Relaxed surfaces of Hf2SnC (P63/mmc)

Miller indices refer to the conventional cell with roughly a = 3.3 Å, c = 14.4 Å. A slab's termination, or an adsorbate's site, needn't be the most stable one. Unless it was free, the lattice is the bulk crystal's, which may come from another functional.

A (10-10) slab (6 C, 12 Hf and 6 Sn atoms), relaxed in r2SCAN with the first 8 atoms held:
24
Lattice="3.3293 0 0 0 14.4316 0 0 0 24.6108" pbc="T T F"
Hf 1.665 1.226 11.344
Hf 1.665 5.989 11.344
Sn 1.665 10.824 11.344
C 0 0 12.305
C 0 7.216 12.305
Sn 1.665 3.608 13.267
Hf 1.665 8.442 13.267
Hf 1.665 13.205 13.267
Sn 1.665 3.608 7.457
Hf 0 1.241 8.606
Hf 0 5.975 8.606
C 1.665 7.249 9.367
C 1.665 14.399 9.367
Sn 0 3.608 10.322
Hf 0 8.421 10.411
Hf 0 13.226 10.411
Hf 0 1.206 14.2
Hf 0 6.01 14.2
Sn 0 10.824 14.289
C 1.665 0.033 15.244
C 1.665 7.183 15.244
Hf 0 8.456 16.004
Hf 0 13.191 16.004
Sn 1.665 10.824 17.154

A (10-10) slab (6 C, 12 Hf and 6 Sn atoms), relaxed in r2SCAN with the first 13 atoms held:
24
Lattice="3.3293 0 0 0 14.4316 0 0 0 24.6108" pbc="T T F"
Sn 1.665 3.608 6.207
Hf 0 1.241 7.356
Hf 0 5.975 7.356
C 1.665 7.249 8.117
C 1.665 14.399 8.117
Sn 0 3.608 9.072
Hf 0 8.421 9.161
Hf 0 13.226 9.161
Hf 1.665 1.226 10.094
Hf 1.665 5.989 10.094
Sn 1.665 10.824 10.094
C 0 0 11.055
C 0 7.216 11.055
Hf 1.665 8.455 11.957
Hf 1.665 13.192 11.957
Sn 1.665 3.608 12.261
Hf 0 1.169 12.965
Hf 0 6.047 12.965
Sn 0 10.824 13.003
C 1.665 7.25 13.976
C 1.665 14.397 13.976
Hf 0 8.505 14.747
Hf 0 13.142 14.747
Sn 1.665 10.824 15.933

A (10-10) slab with H added as an adsorbate (12 C, 1 H, 24 Hf and 12 Sn atoms), relaxed in r2SCAN with the first 26 atoms held:
49
Lattice="6.6586 0 0 0 14.4316 0 0 0 24.6108" pbc="T T F"
Sn 1.665 3.608 6.207
Sn 4.994 3.608 6.207
Hf 0 1.241 7.356
Hf 3.329 1.241 7.356
Hf 0 5.975 7.356
Hf 3.329 5.975 7.356
C 1.665 7.249 8.117
C 4.994 7.249 8.117
C 1.665 14.399 8.117
C 4.994 14.399 8.117
Sn 0 3.608 9.072
Sn 3.329 3.608 9.072
Hf 0 8.421 9.161
Hf 3.329 8.421 9.161
Hf 0 13.226 9.161
Hf 3.329 13.226 9.161
Hf 1.665 1.226 10.094
Hf 4.994 1.226 10.094
Hf 1.665 5.989 10.094
Hf 4.994 5.989 10.094
Sn 1.665 10.824 10.094
Sn 4.994 10.824 10.094
C 0 0 11.055
C 3.329 0 11.055
C 0 7.216 11.055
C 3.329 7.216 11.055
Hf 4.994 8.443 11.993
Hf 1.665 8.455 11.954
Hf 1.664 13.186 11.956
Hf 4.994 13.186 11.971
Sn 1.664 3.606 12.245
Sn 4.994 3.596 12.214
Hf 3.329 1.181 12.947
Hf 6.657 1.181 12.947
Hf 3.339 6.031 12.944
Hf 6.649 6.031 12.944
Sn 0.008 10.787 13.103
Sn 3.322 10.787 13.103
C 1.665 7.195 13.856
C 4.994 7.235 14.003
C 1.663 14.408 13.963
C 4.993 14.425 13.973
Hf 3.333 13.188 14.752
Hf 6.652 13.188 14.752
Hf 0.112 8.383 14.891
Hf 3.217 8.382 14.891
Sn 4.994 10.79 15.945
Sn 1.664 10.928 15.922
H 1.665 7.966 16.168

A (10-10) slab with H added as an adsorbate (12 C, 1 H, 24 Hf and 12 Sn atoms), relaxed in r2SCAN with the first 26 atoms held:
49
Lattice="6.6586 0 0 0 14.4316 0 0 0 24.6108" pbc="T T F"
Sn 1.665 3.608 6.207
Sn 4.994 3.608 6.207
Hf 0 1.241 7.356
Hf 3.329 1.241 7.356
Hf 0 5.975 7.356
Hf 3.329 5.975 7.356
C 1.665 7.249 8.117
C 4.994 7.249 8.117
C 1.665 14.399 8.117
C 4.994 14.399 8.117
Sn 0 3.608 9.072
Sn 3.329 3.608 9.072
Hf 0 8.421 9.161
Hf 3.329 8.421 9.161
Hf 0 13.226 9.161
Hf 3.329 13.226 9.161
Hf 1.665 1.226 10.094
Hf 4.994 1.226 10.094
Hf 1.665 5.989 10.094
Hf 4.994 5.989 10.094
Sn 1.665 10.824 10.094
Sn 4.994 10.824 10.094
C 0 0 11.055
C 3.329 0 11.055
C 0 7.216 11.055
C 3.329 7.216 11.055
Hf 1.664 8.445 11.966
Hf 4.995 8.445 11.967
Hf 1.663 13.194 11.962
Hf 4.995 13.194 11.962
Sn 1.665 3.598 12.239
Sn 4.993 3.599 12.239
Hf 0 6.024 12.939
Hf 3.328 6.027 12.944
Hf 3.328 1.175 12.958
Hf 6.658 1.174 12.955
Sn 3.329 10.81 13.026
Sn 0 10.777 13.107
C 1.672 7.24 13.95
C 4.984 7.239 13.951
C 1.664 14.402 13.975
C 4.992 14.402 13.975
Hf 3.328 13.157 14.738
Hf 3.328 8.458 14.767
Hf 6.658 13.171 14.758
Hf 6.658 8.326 14.964
Sn 1.658 10.826 15.919
Sn 4.999 10.826 15.919
H 0.003 7.515 16.634
